Relaxed structures from a DFT study of an adlayer of Cp on Ni-terminated δ-Ni2Si(100) (axes b < a < c)

They can include metastable forms and reference structures, such as a clean host or a free molecule. Learned potentials proposed many of the starting structures, and made any amorphous part.

A slab (C40H40Ni72Si36), relaxed in rev-vdW-DF2 with the first 48 atoms held:
188
Lattice="13.1821 0 0 -5.6624 11.904 0 0 0 25" pbc="T T F"
Ni -0.02 1.707 6
Ni 10.021 3.691 6
Ni 6.881 5.675 6
Ni 3.74 7.659 6
Ni 0.599 9.643 6
Ni -2.542 11.627 6
Ni 4.464 1.849 6.646
Ni 1.323 3.833 6.646
Ni -1.818 5.817 6.646
Ni 8.223 7.801 6.646
Ni 5.083 9.785 6.646
Ni 1.942 11.769 6.646
Si 8.826 1.8 6.872
Si 5.686 3.784 6.872
Si 2.545 5.768 6.872
Si -0.596 7.752 6.872
Si -3.737 9.736 6.872
Si 6.305 11.72 6.872
Si 2.235 1.8 7.232
Si -0.905 3.784 7.232
Si 9.136 5.768 7.232
Si 5.995 7.752 7.232
Si 2.854 9.736 7.232
Si -0.286 11.72 7.232
Ni 11.055 1.849 7.459
Ni 7.914 3.833 7.459
Ni 4.773 5.817 7.459
Ni 1.632 7.801 7.459
Ni -1.508 9.785 7.459
Ni -4.649 11.769 7.459
Ni 6.571 1.707 8.104
Ni 3.43 3.691 8.104
Ni 0.289 5.675 8.104
Ni -2.851 7.659 8.104
Ni 7.19 9.643 8.104
Ni 4.049 11.627 8.104
Ni 3.47 0.277 8.508
Ni 0.33 2.261 8.508
Ni 10.371 4.245 8.508
Ni 7.23 6.229 8.508
Ni 4.09 8.213 8.508
Ni 0.949 10.197 8.508
Ni 12.169 0.135 9.154
Ni 9.028 2.119 9.154
Ni 5.887 4.103 9.154
Ni 2.747 6.087 9.154
Ni -0.394 8.071 9.154
Ni -3.535 10.055 9.154
Si 7.804 0.178 9.315
Si 4.664 2.161 9.304
Si 1.515 4.151 9.303
Si -1.62 6.123 9.319
Si 8.412 8.115 9.339
Si 5.299 10.094 9.356
Si 1.198 0.188 9.736
Si 1.825 8.111 9.721
Si 11.237 2.134 9.781
Si 8.102 4.117 9.78
Si 4.962 6.118 9.774
Si -1.326 10.081 9.777
Ni 5.558 0.1 9.897
Ni 2.425 2.113 9.889
Ni -0.718 4.077 9.919
Ni 9.326 6.061 9.909
Ni 3.06 10.04 9.898
Ni 6.189 8.04 9.981
Ni -2.535 8.134 10.533
Ni 10.042 0.23 10.605
Ni 6.878 2.197 10.551
Ni 3.768 4.2 10.598
Ni 0.622 6.248 10.558
Ni 7.569 10.224 10.581
Ni 10.102 3.753 11.032
Ni 6.937 5.757 11.014
Ni 3.686 7.709 11.027
Ni -0.017 1.711 11.064
Ni 0.679 9.604 11.07
Ni -2.606 11.692 11.075
Ni 4.423 1.833 11.526
Ni 1.274 3.841 11.54
Ni 1.913 11.716 11.534
Ni -1.785 5.803 11.567
Ni 8.254 7.804 11.593
Ni 5.094 9.696 11.595
Si 2.505 5.739 11.921
Si 8.741 1.707 12.064
Si 5.659 3.695 12.059
Si -0.597 7.72 12.064
Si -3.767 9.733 12.069
Ni -1.506 9.785 12.141
Si 6.239 11.644 12.076
Si 2.176 1.841 12.187
Ni 7.923 3.822 12.18
Ni 4.756 5.789 12.215
Si 9.177 5.788 12.246
Si 2.855 9.704 12.196
Si -0.327 11.738 12.21
Ni 10.975 1.796 12.329
Si -0.915 3.795 12.315
Si 6.083 7.728 12.399
Ni 1.636 7.787 12.593
Ni -4.7 11.835 12.562
Ni 6.546 1.667 12.961
Ni 3.366 3.636 13.042
Ni 0.355 5.731 12.981
Ni -2.795 7.699 12.968
Ni 7.19 9.683 12.957
Ni 3.99 11.525 13.04
H 4.701 5.938 13.927
C 5.517 6.768 14.056
H -3.394 9.899 14.249
C 11.264 2.114 14.345
C -4.368 10.4 14.278
C -1.137 3.361 14.372
H 2.577 7.275 14.439
H 3.895 1.679 14.546
H 7.253 5.374 14.477
H 7.794 0.595 14.584
H 11.725 1.149 14.557
C 1.504 7.065 14.594
H -1.58 7.226 14.624
H 2.171 0.493 14.722
C 9.942 2.462 14.729
H -0.08 3.337 14.652
H 5.39 3.844 14.733
H 1.837 4.835 14.67
H 4.087 8.412 14.704
H 4.918 10.491 14.684
H 0.09 10.916 14.665
C -4.395 11.794 14.696
C -2.045 4.385 14.835
H 2.439 9.47 14.845
C 6.812 0.984 14.875
H 9.139 1.757 14.884
C 3.49 2.646 14.858
C 1.169 5.667 14.901
C 6.599 6.155 14.861
C 7.715 9.708 14.936
C 9.875 3.841 15.002
H -1.78 5.423 14.972
C 4.887 7.741 14.982
C -2.422 7.84 14.986
C 4.375 3.76 15.106
H 7.718 8.632 15.113
C 4.043 11.025 15.093
H -1.319 9.803 15.189
C 0.147 11.868 15.189
H 8.975 4.371 15.301
C 2.881 10.23 15.479
C 0.787 7.853 15.58
H 0.752 8.934 15.625
C -2.039 9.11 15.609
C -5.438 11.896 15.668
H 9.356 6.265 15.789
C 7.12 10.659 15.815
C 6.712 1.95 15.945
C 2.474 2.716 15.907
C -3.36 7.234 15.916
H 1.656 2.018 16.046
C 0.348 5.674 16.047
H 7.349 2.823 16.074
C 6.561 6.681 16.12
C 3.898 4.464 16.229
C 5.506 7.67 16.194
C 4.276 11.887 16.248
C 5.113 0.347 16.323
H -0.016 0.881 16.251
H 10.777 0.654 16.391
C 0.111 7.007 16.444
H 6.325 10.439 16.522
H -0.015 4.792 16.57
C 2.754 3.79 16.731
H 4.359 5.348 16.664
C 2.431 10.619 16.723
C 5.686 1.567 16.798
C -2.728 9.255 16.79
H -1.374 11.718 16.79
H 7.214 6.405 16.947
C -3.551 8.089 16.98
H 5.255 8.271 17.068
C 3.303 11.648 17.201
H -0.538 7.324 17.259
H 1.565 10.228 17.254
H -2.678 10.1 17.476
H 2.174 4.101 17.598
H 5.356 2.111 17.683
H 8.969 7.923 17.83
H 8.891 0.235 18.171

A slab (C40H40Ni72Si36), relaxed in rev-vdW-DF2 with the first 48 atoms held:
188
Lattice="13.1821 0 0 -5.6624 11.904 0 0 0 25" pbc="T T F"
Ni -0.02 1.707 6
Ni 10.021 3.691 6
Ni 6.881 5.675 6
Ni 3.74 7.659 6
Ni 0.599 9.643 6
Ni -2.542 11.627 6
Ni 4.464 1.849 6.646
Ni 1.323 3.833 6.646
Ni -1.818 5.817 6.646
Ni 8.223 7.801 6.646
Ni 5.083 9.785 6.646
Ni 1.942 11.769 6.646
Si 8.826 1.8 6.872
Si 5.686 3.784 6.872
Si 2.545 5.768 6.872
Si -0.596 7.752 6.872
Si -3.737 9.736 6.872
Si 6.305 11.72 6.872
Si 2.235 1.8 7.232
Si -0.905 3.784 7.232
Si 9.136 5.768 7.232
Si 5.995 7.752 7.232
Si 2.854 9.736 7.232
Si -0.286 11.72 7.232
Ni 11.055 1.849 7.459
Ni 7.914 3.833 7.459
Ni 4.773 5.817 7.459
Ni 1.632 7.801 7.459
Ni -1.508 9.785 7.459
Ni -4.649 11.769 7.459
Ni 6.571 1.707 8.104
Ni 3.43 3.691 8.104
Ni 0.289 5.675 8.104
Ni -2.851 7.659 8.104
Ni 7.19 9.643 8.104
Ni 4.049 11.627 8.104
Ni 3.47 0.277 8.508
Ni 0.33 2.261 8.508
Ni 10.371 4.245 8.508
Ni 7.23 6.229 8.508
Ni 4.09 8.213 8.508
Ni 0.949 10.197 8.508
Ni 12.169 0.135 9.154
Ni 9.028 2.119 9.154
Ni 5.887 4.103 9.154
Ni 2.747 6.087 9.154
Ni -0.394 8.071 9.154
Ni -3.535 10.055 9.154
Si 7.789 0.178 9.331
Si 4.672 2.148 9.338
Si 1.516 4.15 9.298
Si -1.619 6.121 9.309
Si 8.411 8.113 9.33
Si 5.297 10.095 9.357
Si 1.205 0.185 9.737
Si 1.824 8.116 9.721
Si 11.24 2.131 9.776
Si 8.104 4.125 9.771
Si 4.96 6.122 9.773
Si -1.32 10.086 9.757
Ni 2.432 2.116 9.889
Ni -0.719 4.074 9.914
Ni 9.328 6.059 9.908
Ni 3.059 10.044 9.898
Ni 5.553 0.089 9.989
Ni 6.188 8.044 9.975
Ni 6.877 2.222 10.538
Ni -2.542 8.126 10.516
Ni 10.044 0.224 10.608
Ni 3.782 4.195 10.588
Ni 0.627 6.249 10.555
Ni 7.564 10.224 10.581
Ni 10.114 3.747 11.032
Ni 6.931 5.773 11.003
Ni 3.683 7.718 11.027
Ni -0.01 1.697 11.058
Ni 0.695 9.622 11.075
Ni -2.597 11.708 11.08
Ni 1.258 3.84 11.53
Ni 4.441 1.819 11.581
Ni -1.774 5.807 11.555
Ni 8.252 7.809 11.582
Ni 5.1 9.695 11.599
Ni 1.916 11.742 11.563
Si 2.503 5.74 11.912
Si 8.782 1.748 12.004
Si -0.582 7.729 12.041
Si -3.765 9.741 12.04
Si 5.652 3.721 12.081
Ni -1.509 9.785 12.08
Si 6.253 11.633 12.077
Si 2.167 1.833 12.173
Ni 7.935 3.864 12.162
Ni 4.752 5.801 12.222
Si 9.188 5.801 12.243
Si 2.853 9.716 12.199
Ni 11 1.784 12.329
Si -0.923 3.803 12.321
Si 6.088 7.733 12.399
Si -0.335 11.736 12.421
Ni 1.64 7.789 12.611
Ni -4.697 11.829 12.582
Ni 6.625 1.771 12.91
Ni -2.8 7.697 12.932
Ni 3.336 3.642 12.978
Ni 0.356 5.729 12.981
Ni 7.209 9.679 12.971
Ni 4.015 11.513 13.051
H 4.749 5.902 13.933
C 5.537 6.769 14.051
H -3.357 9.943 14.256
C -4.335 10.433 14.308
C 11.214 2.067 14.351
C -1.171 3.303 14.377
H 2.588 7.251 14.44
H 0.528 10.66 14.361
H 7.896 0.53 14.498
H 3.879 1.971 14.504
H 7.324 5.439 14.467
H -1.605 7.027 14.545
C 0.136 11.685 14.456
H 11.665 1.101 14.574
H -0.107 3.268 14.627
H 1.891 4.809 14.637
C 1.52 7.03 14.61
H 2.133 0.572 14.745
C 6.86 0.799 14.708
H 4.061 8.37 14.7
H 4.916 10.448 14.714
C -4.399 11.824 14.732
C 9.902 2.434 14.757
H 9.088 1.744 14.911
C 3.492 2.927 14.874
C -2.053 4.334 14.863
C 1.204 5.621 14.878
C 6.639 6.19 14.856
C -2.383 7.704 14.93
H 2.439 9.431 14.855
C 9.858 3.808 15.042
H 5.453 4.037 15.008
H -1.765 5.361 15.025
C 4.876 7.718 14.981
H -1.113 9.541 14.992
C 7.752 9.72 14.952
H 7.767 8.642 15.12
C 4.04 10.987 15.112
C 4.463 3.864 15.419
H 8.969 4.346 15.364
C 4.807 0.024 15.492
C -1.888 8.96 15.474
C 2.869 10.197 15.49
C 0.825 7.779 15.639
H -1.807 11.415 15.583
C 0.214 0 15.695
H 0.812 8.855 15.743
C 6.479 1.535 15.837
H 1.529 2.252 15.81
H 9.318 6.27 15.848
C 7.132 10.654 15.83
C 2.42 2.868 15.873
C -3.326 7.207 15.915
C 0.398 5.588 16.039
C 6.576 6.705 16.119
C 5.487 7.656 16.195
H -0.039 0.883 16.28
C 5.232 1.053 16.309
H 7.072 2.318 16.31
C 4.263 11.856 16.267
H 10.767 0.618 16.417
H 0.052 4.687 16.54
C 0.162 6.902 16.485
H 6.331 10.415 16.525
C 3.987 4.36 16.618
C -2.522 9.217 16.669
C 2.402 10.599 16.719
C 2.735 3.718 16.908
H 7.238 6.453 16.946
C -3.418 8.124 16.941
H 4.669 1.469 17.143
H 5.212 8.242 17.072
H 1.522 10.225 17.241
C 3.281 11.627 17.205
H 4.49 5.087 17.253
H -0.471 7.189 17.323
H -2.377 10.084 17.313
H 2.13 3.9 17.796
H 9.118 8.048 17.816
H 8.864 0.214 18.175

A slab (C40H40Ni72Si36), relaxed in rev-vdW-DF2 with the first 48 atoms held:
188
Lattice="13.1821 0 0 -5.6624 11.904 0 0 0 25" pbc="T T F"
Ni -0.02 1.707 6
Ni 10.021 3.691 6
Ni 6.881 5.675 6
Ni 3.74 7.659 6
Ni 0.599 9.643 6
Ni -2.542 11.627 6
Ni 4.464 1.849 6.646
Ni 1.323 3.833 6.646
Ni -1.818 5.817 6.646
Ni 8.223 7.801 6.646
Ni 5.083 9.785 6.646
Ni 1.942 11.769 6.646
Si 8.826 1.8 6.872
Si 5.686 3.784 6.872
Si 2.545 5.768 6.872
Si -0.596 7.752 6.872
Si -3.737 9.736 6.872
Si 6.305 11.72 6.872
Si 2.235 1.8 7.232
Si -0.905 3.784 7.232
Si 9.136 5.768 7.232
Si 5.995 7.752 7.232
Si 2.854 9.736 7.232
Si -0.286 11.72 7.232
Ni 11.055 1.849 7.459
Ni 7.914 3.833 7.459
Ni 4.773 5.817 7.459
Ni 1.632 7.801 7.459
Ni -1.508 9.785 7.459
Ni -4.649 11.769 7.459
Ni 6.571 1.707 8.104
Ni 3.43 3.691 8.104
Ni 0.289 5.675 8.104
Ni -2.851 7.659 8.104
Ni 7.19 9.643 8.104
Ni 4.049 11.627 8.104
Ni 3.47 0.277 8.508
Ni 0.33 2.261 8.508
Ni 10.371 4.245 8.508
Ni 7.23 6.229 8.508
Ni 4.09 8.213 8.508
Ni 0.949 10.197 8.508
Ni 12.169 0.135 9.154
Ni 9.028 2.119 9.154
Ni 5.887 4.103 9.154
Ni 2.747 6.087 9.154
Ni -0.394 8.071 9.154
Ni -3.535 10.055 9.154
Si 7.79 0.178 9.328
Si 4.672 2.149 9.336
Si 1.516 4.15 9.297
Si -1.618 6.12 9.311
Si 8.411 8.113 9.329
Si 5.297 10.095 9.355
Si 1.206 0.186 9.738
Si 1.825 8.116 9.724
Si 11.242 2.133 9.777
Si 8.106 4.126 9.771
Si 4.962 6.123 9.773
Si -1.318 10.088 9.755
Ni 2.433 2.117 9.888
Ni -0.717 4.075 9.915
Ni 9.329 6.06 9.909
Ni 3.061 10.046 9.896
Ni 5.555 0.091 9.986
Ni 6.189 8.045 9.975
Ni 6.88 2.224 10.538
Ni -2.539 8.127 10.515
Ni 10.048 0.227 10.608
Ni 3.784 4.197 10.588
Ni 0.627 6.249 10.556
Ni 7.563 10.225 10.581
Ni 10.117 3.751 11.033
Ni 6.933 5.774 11.003
Ni 3.69 7.722 11.025
Ni -0.005 1.699 11.058
Ni 0.699 9.629 11.073
Ni -2.59 11.713 11.076
Ni 1.265 3.844 11.53
Ni 4.447 1.823 11.579
Ni -1.77 5.81 11.56
Ni 8.254 7.813 11.582
Ni 5.104 9.701 11.599
Ni 1.922 11.748 11.559
Si 2.509 5.744 11.908
Si 8.786 1.751 12.004
Si -0.578 7.732 12.038
Si -3.759 9.746 12.028
Si 5.657 3.727 12.076
Ni -1.503 9.789 12.079
Si 6.259 11.639 12.08
Si 2.173 1.836 12.173
Ni 7.939 3.867 12.163
Ni 4.757 5.806 12.224
Si 9.191 5.806 12.245
Si 2.858 9.723 12.198
Ni 11.005 1.791 12.329
Si -0.914 3.807 12.322
Si 6.092 7.739 12.397
Si -0.326 11.739 12.417
Ni 1.646 7.796 12.601
Ni -4.687 11.83 12.582
Ni 6.63 1.776 12.913
Ni -2.798 7.706 12.932
Ni 3.345 3.644 12.98
Ni 0.368 5.736 12.986
Ni 7.217 9.685 12.975
Ni 4.019 11.521 13.05
H 4.769 5.906 13.941
C 5.548 6.779 14.053
H -3.328 9.99 14.248
C 11.234 2.085 14.35
C -4.305 10.479 14.31
C -1.145 3.316 14.38
H 2.594 7.276 14.419
H 0.562 10.697 14.354
C 0.157 11.719 14.445
H 7.916 0.565 14.513
H 3.903 1.972 14.506
H 7.348 5.463 14.467
H -1.586 7.035 14.538
H 11.679 1.115 14.568
H -0.08 3.275 14.627
H 1.93 4.825 14.635
C 1.532 7.04 14.605
H 2.147 0.624 14.744
C 6.878 0.831 14.721
H 4.069 8.378 14.7
H 4.925 10.46 14.712
C -4.376 11.865 14.739
C 9.924 2.459 14.757
H 9.105 1.773 14.906
C 3.534 2.934 14.875
C -2.02 4.35 14.872
C 1.234 5.63 14.878
C 6.661 6.215 14.854
C -2.359 7.718 14.925
H 2.448 9.443 14.859
C 7.782 9.759 14.95
C 9.888 3.832 15.048
H 5.512 4.017 14.975
H -1.725 5.374 15.041
C 4.891 7.734 14.979
H -1.085 9.553 14.965
H 7.804 8.681 15.119
C 4.049 11.001 15.109
C 4.525 3.862 15.4
H 9.002 4.373 15.371
C 4.824 0.036 15.486
C -1.857 8.976 15.457
C 2.88 10.21 15.491
C 0.838 7.785 15.637
H -1.793 11.43 15.559
C 0.234 0.036 15.697
H 0.819 8.861 15.741
H 1.575 2.294 15.844
C 7.154 10.687 15.827
C 6.498 1.534 15.871
C 2.475 2.899 15.889
H 9.347 6.292 15.862
C -3.296 7.229 15.919
C 0.436 5.59 16.045
C 6.609 6.745 16.111
C 5.516 7.69 16.187
H -0.025 0.919 16.281
C 5.25 1.042 16.329
C 4.276 11.871 16.262
H 10.78 0.633 16.409
H 7.095 2.3 16.368
H 0.102 4.687 16.549
C 0.189 6.903 16.49
H 6.351 10.445 16.517
C 4.068 4.38 16.599
C -2.482 9.242 16.655
C 2.418 10.612 16.721
C 2.812 3.759 16.91
H 7.281 6.506 16.934
C -3.379 8.153 16.94
H 5.246 8.285 17.06
H 4.686 1.438 17.173
H 4.587 5.108 17.219
H 1.541 10.237 17.247
C 3.299 11.641 17.205
H -0.44 7.186 17.332
H -2.33 10.112 17.293
H 2.218 3.96 17.801
H 9.164 8.084 17.82
H 8.886 0.227 18.175

A slab (C40H40Ni72Si36), relaxed in rev-vdW-DF2 with the first 48 atoms held:
188
Lattice="13.1821 0 0 -5.6624 11.904 0 0 0 25" pbc="T T F"
Ni -0.02 1.707 6
Ni 10.021 3.691 6
Ni 6.881 5.675 6
Ni 3.74 7.659 6
Ni 0.599 9.643 6
Ni -2.542 11.627 6
Ni 4.464 1.849 6.646
Ni 1.323 3.833 6.646
Ni -1.818 5.817 6.646
Ni 8.223 7.801 6.646
Ni 5.083 9.785 6.646
Ni 1.942 11.769 6.646
Si 8.826 1.8 6.872
Si 5.686 3.784 6.872
Si 2.545 5.768 6.872
Si -0.596 7.752 6.872
Si -3.737 9.736 6.872
Si 6.305 11.72 6.872
Si 2.235 1.8 7.232
Si -0.905 3.784 7.232
Si 9.136 5.768 7.232
Si 5.995 7.752 7.232
Si 2.854 9.736 7.232
Si -0.286 11.72 7.232
Ni 11.055 1.849 7.459
Ni 7.914 3.833 7.459
Ni 4.773 5.817 7.459
Ni 1.632 7.801 7.459
Ni -1.508 9.785 7.459
Ni -4.649 11.769 7.459
Ni 6.571 1.707 8.104
Ni 3.43 3.691 8.104
Ni 0.289 5.675 8.104
Ni -2.851 7.659 8.104
Ni 7.19 9.643 8.104
Ni 4.049 11.627 8.104
Ni 3.47 0.277 8.508
Ni 0.33 2.261 8.508
Ni 10.371 4.245 8.508
Ni 7.23 6.229 8.508
Ni 4.09 8.213 8.508
Ni 0.949 10.197 8.508
Ni 12.169 0.135 9.154
Ni 9.028 2.119 9.154
Ni 5.887 4.103 9.154
Ni 2.747 6.087 9.154
Ni -0.394 8.071 9.154
Ni -3.535 10.055 9.154
Si 7.81 0.179 9.311
Si 4.666 2.158 9.292
Si 1.528 4.15 9.303
Si -1.615 6.135 9.289
Si 8.389 8.125 9.365
Si 5.298 10.088 9.392
Si 11.239 2.149 9.73
Si -1.329 10.088 9.74
Si 1.187 0.156 9.792
Si 8.118 4.12 9.776
Si 4.955 6.103 9.781
Si 1.816 8.113 9.758
Ni 5.562 0.098 9.903
Ni 2.424 2.097 9.884
Ni -0.707 4.094 9.883
Ni 9.336 6.087 9.875
Ni 3.062 10.046 9.904
Ni 6.158 8.008 10.02
Ni 6.899 2.186 10.53
Ni 3.778 4.197 10.582
Ni 0.655 6.221 10.595
Ni -2.534 8.232 10.568
Ni 7.479 10.14 10.571
Ni 10.09 0.294 10.653
Ni -0.075 1.769 11.033
Ni 10.129 3.723 11.042
Ni 6.951 5.729 10.994
Ni 3.69 7.666 11.032
Ni 0.542 9.632 11.067
Ni -2.508 11.616 11.069
Ni 4.431 1.814 11.5
Ni 1.31 3.809 11.535
Ni -1.799 5.826 11.518
Ni 1.914 11.715 11.534
Ni 8.173 7.788 11.627
Ni 5.048 9.647 11.634
Si 5.682 3.682 12.026
Si 2.524 5.685 11.991
Si -0.659 7.734 11.983
Si 8.792 1.697 12.096
Si -3.8 9.688 12.06
Si 6.203 11.662 12.114
Si 2.183 1.787 12.199
Si -0.895 3.795 12.202
Ni 7.947 3.799 12.156
Ni 4.805 5.79 12.24
Si 9.168 5.774 12.165
Si 2.794 9.689 12.185
Si -0.299 11.708 12.211
Ni -4.699 11.767 12.196
Ni 1.554 7.758 12.46
Ni 11.017 1.862 12.559
Si 6.046 7.733 12.596
Ni -1.565 9.803 12.573
Ni 6.559 1.69 12.926
Ni 3.428 3.587 12.978
Ni -2.874 7.681 12.969
Ni 7.132 9.763 13.048
Ni 3.961 11.49 13.016
Ni 0.268 5.639 13.071
H 5.397 5.411 13.849
H 3.006 7.676 14.099
H -0.143 1.982 14.207
C -1.008 2.642 14.194
H 4.472 1.643 14.329
C -0.83 4.127 14.336
H 8.002 5.831 14.257
C 5.789 6.412 14.272
H -0.388 9.505 14.361
H 7.884 1.255 14.489
C 1.976 7.652 14.466
H 4.891 11.562 14.541
C 3.62 2.275 14.577
H -1.332 7.156 14.631
C -1.449 9.371 14.62
H -4.173 10.461 14.627
C 10.879 2.309 14.669
H 1.891 5.44 14.712
C 7.123 6.081 14.842
C 1.353 6.385 14.848
C -1.991 8.014 14.788
H 2.081 0.684 14.901
C 6.888 1.468 14.913
H 0.107 4.367 14.857
C -2.107 4.587 14.896
C 7.956 10.508 14.893
H 7.535 8.36 15.042
C 7.127 9.373 15.048
H 10.629 1.353 15.11
C 2.4 1.698 15.119
C 10.217 3.537 15.052
H -2.341 5.62 15.128
H 4.4 8.837 15.078
C 3.76 3.576 15.169
H 4.684 4.141 15.22
C 4.146 11.028 15.191
H 0.504 11.253 15.224
H 1.782 9.689 15.346
H 9.201 3.59 15.438
C 1.521 8.636 15.39
C 4.955 6.635 15.48
H 3.88 6.769 15.476
C 6.22 0.365 15.601
H 7.15 3.607 15.595
C -2.07 10.183 15.613
C 6.769 2.611 15.799
C 4.562 9.684 15.755
H -1.879 11.243 15.768
C 7.467 11.567 15.781
H 0.368 0.655 15.863
C -2.919 8.072 15.862
C 1.85 2.603 16.02
C 0.573 6.655 16.008
C 2.681 3.752 16.061
C 6.092 9.707 16.121
H 8.801 0.823 16.191
C 7.061 6.129 16.206
C 3.423 11.678 16.172
H 9.689 7.234 16.253
C 0.681 8.018 16.327
C -2.95 9.387 16.36
H 0.938 2.478 16.604
H -0.025 5.928 16.559
C 5.715 6.456 16.602
C 6.472 11.094 16.552
H 2.541 4.608 16.72
C 5.705 0.837 16.788
C 6.051 2.228 16.914
H 7.886 5.925 16.889
H 6.24 8.967 16.928
C 3.78 9.596 17.027
H 0.149 8.525 17.132
H -3.587 9.743 17.17
C 3.166 10.781 17.273
H 5.937 11.65 17.321
H 5.129 0.264 17.516
H 5.352 6.503 17.629
H 5.769 2.875 17.745
H 3.778 8.712 17.664
H 2.56 11.038 18.141
